Relaxed structures: Sb(0001) on Ti-ended Ti2SnC(0001) (211 MAX structure)

The metal film is strained to fit the substrate, and the learned potential PET-MAD placed it. DFT then relaxed the substrate's upper half and the film's two nearest planes, with the rest of the film rigid.

The strained film alone (42 Sb atoms), relaxed in r2SCAN+rVV10:
42
Lattice="0 10.9331 0 -9.4684 -5.4666 0 0 0 34.3738" pbc="T T F"
Sb -4.798 4.697 19.345
Sb -6.153 -2.334 19.354
Sb -3.449 0.792 19.351
Sb -7.505 1.571 19.355
Sb -0.735 3.912 19.354
Sb -8.853 5.484 19.351
Sb -2.094 7.817 19.35
Sb -8.406 -3.114 20.945
Sb -1.642 -0.769 20.939
Sb -5.701 0.013 20.947
Sb -2.995 3.136 20.938
Sb -7.05 3.915 20.94
Sb -0.291 6.257 20.944
Sb -4.349 7.038 20.94
Sb -3.897 -1.552 23.524
Sb -7.955 -0.771 23.524
Sb -1.192 1.572 23.524
Sb -5.25 2.353 23.524
Sb -9.307 3.134 23.524
Sb -2.544 5.477 23.524
Sb -6.602 6.258 23.524
Sb -6.151 -2.332 25.035
Sb -3.446 0.791 25.035
Sb -7.504 1.572 25.035
Sb -0.741 3.915 25.035
Sb -4.799 4.696 25.035
Sb -8.857 5.477 25.035
Sb -2.093 7.82 25.035
Sb -8.406 -3.113 27.306
Sb -1.643 -0.771 27.306
Sb -5.7 0.01 27.306
Sb -2.995 3.134 27.306
Sb -7.053 3.915 27.306
Sb -0.29 6.258 27.306
Sb -4.348 7.039 27.306
Sb -3.897 -1.552 28.816
Sb -7.955 -0.771 28.816
Sb -1.192 1.572 28.816
Sb -5.25 2.353 28.816
Sb -9.307 3.134 28.816
Sb -2.544 5.477 28.816
Sb -6.602 6.258 28.816

The substrate's slab alone (24 C, 24 Sn and 48 Ti atoms), relaxed in r2SCAN+rVV10:
96
Lattice="0 10.9331 0 -9.4684 -5.4666 0 0 0 34.3738" pbc="T T F"
Sn -9.463 -3.647 5.5
Sn -7.885 -0.914 5.5
Sn -4.729 -0.914 5.5
Sn -9.463 1.819 5.5
Sn -6.307 1.819 5.5
Sn -3.151 1.819 5.5
Sn -7.885 4.552 5.5
Sn -4.729 4.552 5.5
Sn -1.573 4.552 5.5
Sn -6.307 7.286 5.5
Sn -3.151 7.286 5.5
Sn -1.573 10.019 5.5
Ti -7.89 -4.556 7.999
Ti -6.312 -1.822 7.999
Ti -3.156 -1.822 7.999
Ti -7.89 0.911 7.999
Ti -4.734 0.911 7.999
Ti -1.578 0.911 7.999
Ti -6.312 3.644 7.999
Ti -3.156 3.644 7.999
Ti 0 3.644 7.999
Ti -4.734 6.378 7.999
Ti -1.578 6.378 7.999
Ti 0 9.111 7.999
C -7.891 -2.733 9.098
C -4.734 -2.733 9.098
C -6.312 0 9.098
C -3.156 0 9.098
C 0 0 9.098
C -7.891 2.733 9.098
C -4.734 2.733 9.098
C -1.578 2.733 9.098
C -6.312 5.467 9.098
C -3.156 5.467 9.098
C 0 5.467 9.098
C -1.578 8.2 9.098
Ti -6.312 -3.644 10.214
Ti -7.89 -0.911 10.214
Ti -4.734 -0.911 10.214
Ti -1.578 -0.911 10.214
Ti -6.312 1.822 10.214
Ti -3.156 1.822 10.214
Ti 0 1.822 10.214
Ti -7.89 4.555 10.214
Ti -4.734 4.555 10.214
Ti -1.578 4.556 10.214
Ti -3.156 7.289 10.214
Ti 0 7.289 10.214
Sn -7.89 -4.556 12.525
Sn -6.312 -1.822 12.525
Sn -3.156 -1.822 12.525
Sn -7.89 0.911 12.525
Sn -4.734 0.911 12.525
Sn -1.578 0.911 12.525
Sn -6.312 3.644 12.525
Sn -3.156 3.644 12.525
Sn 0 3.644 12.525
Sn -4.734 6.378 12.525
Sn -1.578 6.378 12.525
Sn 0 9.111 12.525
Ti -6.312 -3.645 14.841
Ti -7.89 -0.912 14.841
Ti -4.734 -0.911 14.841
Ti -1.578 -0.912 14.841
Ti -6.312 1.822 14.841
Ti -3.156 1.822 14.841
Ti 0 1.822 14.841
Ti -7.89 4.555 14.841
Ti -4.734 4.555 14.841
Ti -1.578 4.555 14.841
Ti -3.156 7.288 14.841
Ti 0 7.288 14.841
C -7.89 -2.733 15.992
C -4.734 -2.733 15.992
C -6.312 0 15.992
C -3.156 0 15.992
C 0 0 15.992
C -7.89 2.733 15.992
C -4.734 2.733 15.992
C -1.578 2.733 15.992
C -6.312 5.466 15.992
C -3.156 5.466 15.992
C 0 5.466 15.992
C -1.578 8.2 15.992
Ti -7.89 -4.556 17.037
Ti -6.312 -1.822 17.037
Ti -3.156 -1.822 17.037
Ti -7.89 0.911 17.037
Ti -4.734 0.911 17.037
Ti -1.578 0.911 17.037
Ti -6.312 3.644 17.037
Ti -3.156 3.644 17.037
Ti 0 3.644 17.037
Ti -4.734 6.378 17.037
Ti -1.578 6.377 17.037
Ti 0 9.111 17.037

The strained film alone (42 Sb atoms), relaxed in r2SCAN+rVV10:
42
Lattice="0 10.9331 0 -9.4684 -5.4666 0 0 0 34.3738" pbc="T T F"
Sb -6.164 -2.321 18.712
Sb -3.459 0.803 18.712
Sb -7.517 1.584 18.712
Sb -0.754 3.927 18.712
Sb -4.811 4.708 18.712
Sb -8.87 5.488 18.712
Sb -2.106 7.831 18.712
Sb -8.418 -3.102 20.3
Sb -1.655 -0.759 20.3
Sb -5.713 0.022 20.3
Sb -3.008 3.146 20.3
Sb -7.066 3.927 20.3
Sb -0.303 6.269 20.3
Sb -4.361 7.05 20.3
Sb -3.907 -1.539 23.059
Sb -7.965 -0.758 23.059
Sb -1.202 1.584 23.059
Sb -5.26 2.365 23.059
Sb -9.318 3.146 23.059
Sb -2.554 5.489 23.059
Sb -6.612 6.27 23.059
Sb -6.161 -2.32 24.569
Sb -3.456 0.804 24.569
Sb -7.514 1.584 24.569
Sb -0.751 3.927 24.569
Sb -4.809 4.708 24.569
Sb -8.867 5.489 24.569
Sb -2.104 7.832 24.569
Sb -8.416 -3.101 26.84
Sb -1.653 -0.758 26.84
Sb -5.711 0.023 26.84
Sb -3.005 3.146 26.84
Sb -7.063 3.927 26.84
Sb -0.3 6.27 26.84
Sb -4.358 7.051 26.84
Sb -3.907 -1.539 28.351
Sb -7.965 -0.758 28.351
Sb -1.202 1.584 28.351
Sb -5.26 2.365 28.351
Sb -9.318 3.146 28.351
Sb -2.554 5.489 28.351
Sb -6.612 6.27 28.351
